Relaxed structures: Fm-3m Au(110) on I4122 CdAs2(110)

9 cells of Au(110) on 4 of CdAs2(110), with [3-3-2] along [001]; the film is strained by +2.2% and −3.3% in the plane and +1.1% along its normal. The learned potential PET-MAD placed the film on the substrate, for up to three pairs of terminations. DFT then relaxed up to 6 Å on each side of the interface, with the rest of the substrate held and the rest of the film rigid, and the same atoms of each slab alone.

The strained slab of Fm-3m Au(110) alone (Au72), relaxed in r2SCAN+rVV10:
72
Lattice="-9.4017 0 0 -4.7008 -11.3092 0 0 0 24" pbc="T T F"
Au -12.783 -10.644 6.985
Au -10.172 -9.387 6.985
Au -7.56 -8.131 6.985
Au -4.948 -6.874 6.985
Au -2.337 -5.618 6.985
Au -9.127 -4.361 6.985
Au -6.515 -3.105 6.985
Au -3.904 -1.848 6.985
Au -1.292 -0.591 6.985
Au -8.082 -10.644 8.274
Au -5.471 -9.388 8.274
Au -12.261 -8.131 8.274
Au -9.649 -6.875 8.274
Au -7.038 -5.618 8.274
Au -4.426 -4.361 8.274
Au -1.815 -3.105 8.274
Au -8.605 -1.848 8.274
Au -5.993 -0.592 8.274
Au -12.783 -10.644 9.841
Au -10.172 -9.387 9.841
Au -7.56 -8.131 9.841
Au -4.949 -6.874 9.841
Au -2.337 -5.618 9.841
Au -9.127 -4.361 9.841
Au -6.516 -3.105 9.841
Au -3.904 -1.848 9.841
Au -1.293 -0.592 9.841
Au -8.082 -10.644 11.259
Au -5.471 -9.387 11.259
Au -12.261 -8.131 11.259
Au -9.649 -6.874 11.259
Au -7.038 -5.618 11.259
Au -4.426 -4.361 11.259
Au -1.815 -3.104 11.259
Au -8.605 -1.848 11.259
Au -5.993 -0.591 11.259
Au -12.783 -10.643 12.749
Au -10.172 -9.387 12.749
Au -7.56 -8.13 12.749
Au -4.948 -6.873 12.749
Au -2.337 -5.617 12.749
Au -9.127 -4.36 12.749
Au -6.515 -3.104 12.749
Au -3.904 -1.847 12.749
Au -1.292 -0.591 12.749
Au -8.08 -10.64 14.188
Au -5.468 -9.384 14.188
Au -12.259 -8.127 14.188
Au -9.647 -6.871 14.188
Au -7.035 -5.614 14.188
Au -4.424 -4.358 14.188
Au -1.812 -3.101 14.188
Au -8.602 -1.844 14.188
Au -5.991 -0.588 14.188
Au -12.783 -10.645 15.767
Au -10.171 -9.389 15.767
Au -7.56 -8.132 15.767
Au -4.948 -6.875 15.767
Au -2.337 -5.619 15.767
Au -9.127 -4.362 15.767
Au -6.515 -3.106 15.767
Au -3.904 -1.849 15.767
Au -1.292 -0.593 15.767
Au -8.082 -10.646 17.066
Au -5.47 -9.389 17.066
Au -12.26 -8.133 17.066
Au -9.649 -6.876 17.066
Au -7.037 -5.62 17.066
Au -4.425 -4.363 17.066
Au -1.814 -3.107 17.066
Au -8.604 -1.85 17.066
Au -5.992 -0.594 17.066
